Relaxed structures from a DFT study of Al(CH3)2Cl adsorbed on Al-terminated θ-CuAl2(001) precovered with 8.2 Cl per nm²

They can include metastable forms and reference structures, such as a clean host or a free molecule. Learned potentials proposed many of the starting structures, and made any amorphous part.

A slab (Al65C2Cl13Cu24H6), relaxed in rev-vdW-DF2 with the first 48 atoms held:
110
Lattice="12.0884 0 0 0 12.0884 0 0 0 27.5" pbc="T T F"
Al 3.979 0.957 6
Al 10.023 0.957 6
Al 0.957 2.065 6
Al 7.001 2.065 6
Al 5.088 3.979 6
Al 11.132 3.979 6
Al 2.065 5.088 6
Al 8.11 5.088 6
Al 3.979 7.001 6
Al 10.023 7.001 6
Al 0.957 8.11 6
Al 7.001 8.11 6
Al 5.088 10.023 6
Al 11.132 10.023 6
Al 2.065 11.132 6
Al 8.11 11.132 6
Cu 0 0 7.218
Cu 6.044 0 7.218
Cu 3.022 3.022 7.218
Cu 9.066 3.022 7.218
Cu 0 6.044 7.218
Cu 6.044 6.044 7.218
Cu 3.022 9.066 7.218
Cu 9.066 9.066 7.218
Al 2.065 0.957 8.435
Al 8.11 0.957 8.435
Al 5.088 2.065 8.435
Al 11.132 2.065 8.435
Al 0.957 3.979 8.435
Al 7.001 3.979 8.435
Al 3.979 5.088 8.435
Al 10.023 5.088 8.435
Al 2.065 7.001 8.435
Al 8.11 7.001 8.435
Al 5.088 8.11 8.435
Al 11.132 8.11 8.435
Al 0.957 10.023 8.435
Al 7.001 10.023 8.435
Al 3.979 11.132 8.435
Al 10.023 11.132 8.435
Cu 0 0 9.653
Cu 6.044 0 9.653
Cu 3.022 3.022 9.653
Cu 9.066 3.022 9.653
Cu 0 6.044 9.653
Cu 6.044 6.044 9.653
Cu 3.022 9.066 9.653
Cu 9.066 9.066 9.653
Al 6.925 2.128 10.646
Al 3.889 6.95 10.746
Al 8.225 11.232 10.741
Al 1 2.056 10.841
Al 5.029 3.976 10.798
Al 11.153 3.955 10.84
Al 8.195 5.165 10.833
Al 0.934 8.098 10.782
Al 11.196 10.033 10.797
Al 2.076 11.149 10.831
Al 3.961 0.954 10.9
Al 2.037 5.05 10.904
Al 10.096 7.069 10.938
Al 5.098 9.948 10.862
Al 10.101 1.022 10.954
Al 7.1 8.001 11.015
Cu 6.02 12.058 12.005
Cu 0.082 0.002 12.13
Cu 0.025 5.988 12.101
Cu 5.921 5.965 12.097
Cu 2.933 9.123 12.128
Cu 9.172 9.149 12.097
Cu 3.051 3.03 12.162
Cu 9.164 3.062 12.304
Al 6.841 3.708 12.883
Al 7.081 10.074 12.932
Al 7.924 1.042 12.955
Al 4.855 7.936 13.099
Al 11.341 2.098 13.22
Al 10.124 5.134 13.349
Al 1.654 7.369 13.316
Al 10.334 10.922 13.302
Al 4.068 11.261 13.275
Al 2.032 1.117 13.367
Al 1.038 4.053 13.375
Al 4.236 4.73 13.498
Al 5.046 1.894 13.552
Al 7.725 6.462 13.617
Al 1.52 10.518 13.764
Al 10.111 7.866 13.914
Cl 5.987 9.162 14.744
Cl 8.52 11.703 14.716
Cl 3.47 6.728 14.765
Al 9.082 3.232 15.016
Cl 0.177 7.673 15.02
Cl 11.648 10.709 15.14
Cl 5.048 0.339 15.25
Cl 4.513 3.617 15.413
H 11.059 5.406 15.391
Cl 1.845 1.245 15.524
Cl 10.778 1.766 15.453
Cl 1.303 4.518 15.482
C 10.108 4.898 15.629
Cl 6.866 6.05 15.59
Cl 2.699 9.972 15.575
Cl 9.25 8.437 15.841
H 9.4 5.635 16.027
H 7.285 1.76 16.222
C 7.779 2.726 16.389
H 10.458 4.26 16.466
H 7.01 3.488 16.558
H 8.386 2.631 17.308

A slab (Al64Cl12Cu24), relaxed in rev-vdW-DF2 with the first 48 atoms held:
100
Lattice="12.0884 0 0 0 12.0884 0 0 0 27.5" pbc="T T F"
Al 3.979 0.957 6
Al 10.023 0.957 6
Al 0.957 2.065 6
Al 7.001 2.065 6
Al 5.088 3.979 6
Al 11.132 3.979 6
Al 2.065 5.088 6
Al 8.11 5.088 6
Al 3.979 7.001 6
Al 10.023 7.001 6
Al 0.957 8.11 6
Al 7.001 8.11 6
Al 5.088 10.023 6
Al 11.132 10.023 6
Al 2.065 11.132 6
Al 8.11 11.132 6
Cu 0 0 7.218
Cu 6.044 0 7.218
Cu 3.022 3.022 7.218
Cu 9.066 3.022 7.218
Cu 0 6.044 7.218
Cu 6.044 6.044 7.218
Cu 3.022 9.066 7.218
Cu 9.066 9.066 7.218
Al 2.065 0.957 8.435
Al 8.11 0.957 8.435
Al 5.088 2.065 8.435
Al 11.132 2.065 8.435
Al 0.957 3.979 8.435
Al 7.001 3.979 8.435
Al 3.979 5.088 8.435
Al 10.023 5.088 8.435
Al 2.065 7.001 8.435
Al 8.11 7.001 8.435
Al 5.088 8.11 8.435
Al 11.132 8.11 8.435
Al 0.957 10.023 8.435
Al 7.001 10.023 8.435
Al 3.979 11.132 8.435
Al 10.023 11.132 8.435
Cu 0 0 9.653
Cu 6.044 0 9.653
Cu 3.022 3.022 9.653
Cu 9.066 3.022 9.653
Cu 0 6.044 9.653
Cu 6.044 6.044 9.653
Cu 3.022 9.066 9.653
Cu 9.066 9.066 9.653
Al 9.935 0.86 10.736
Al 11.216 3.89 10.708
Al 11.237 9.93 10.706
Al 6.954 2.139 10.79
Al 2.109 5.163 10.777
Al 9.933 6.906 10.753
Al 6.962 8.158 10.809
Al 2.112 11.198 10.767
Al 4.002 1.025 10.886
Al 1.016 2.035 10.875
Al 5.059 4.051 10.915
Al 8.026 5.03 10.932
Al 3.995 7.071 10.904
Al 1.032 8.045 10.91
Al 5.067 10.074 10.891
Al 8.057 11.084 10.904
Cu 6.107 0.139 12.126
Cu 8.996 2.989 12.095
Cu 2.945 3.2 12.132
Cu 0.063 5.992 12.101
Cu 2.948 9.212 12.14
Cu 0.082 12.073 12.117
Cu 6.099 6.167 12.165
Cu 8.977 9.027 12.17
Al 11.085 2.061 12.877
Al 10.074 5.046 12.891
Al 11.112 8.131 12.895
Al 10.098 11.096 12.911
Al 4.974 2.143 13.239
Al 4.015 5.231 13.248
Al 2.281 1.125 13.286
Al 4.933 8.156 13.29
Al 6.774 10.095 13.258
Al 4.117 11.213 13.269
Al 7.776 1.404 13.517
Al 6.773 4.084 13.462
Al 2.122 7.229 13.483
Al 1.321 4.484 13.593
Al 7.705 7.459 13.632
Al 1.459 10.649 13.577
Cl 11.941 2.673 14.82
Cl 9.253 5.764 14.819
Cl 0.108 8.251 14.848
Cl 9.13 11.867 14.807
Cl 3.667 1.812 15.181
Cl 5.248 4.891 15.21
Cl 3.678 7.93 15.247
Cl 5.393 10.931 15.19
Cl 7.648 2.6 15.44
Cl 1.629 5.171 15.659
Cl 7.394 8.188 15.676
Cl 1.373 11.139 15.691
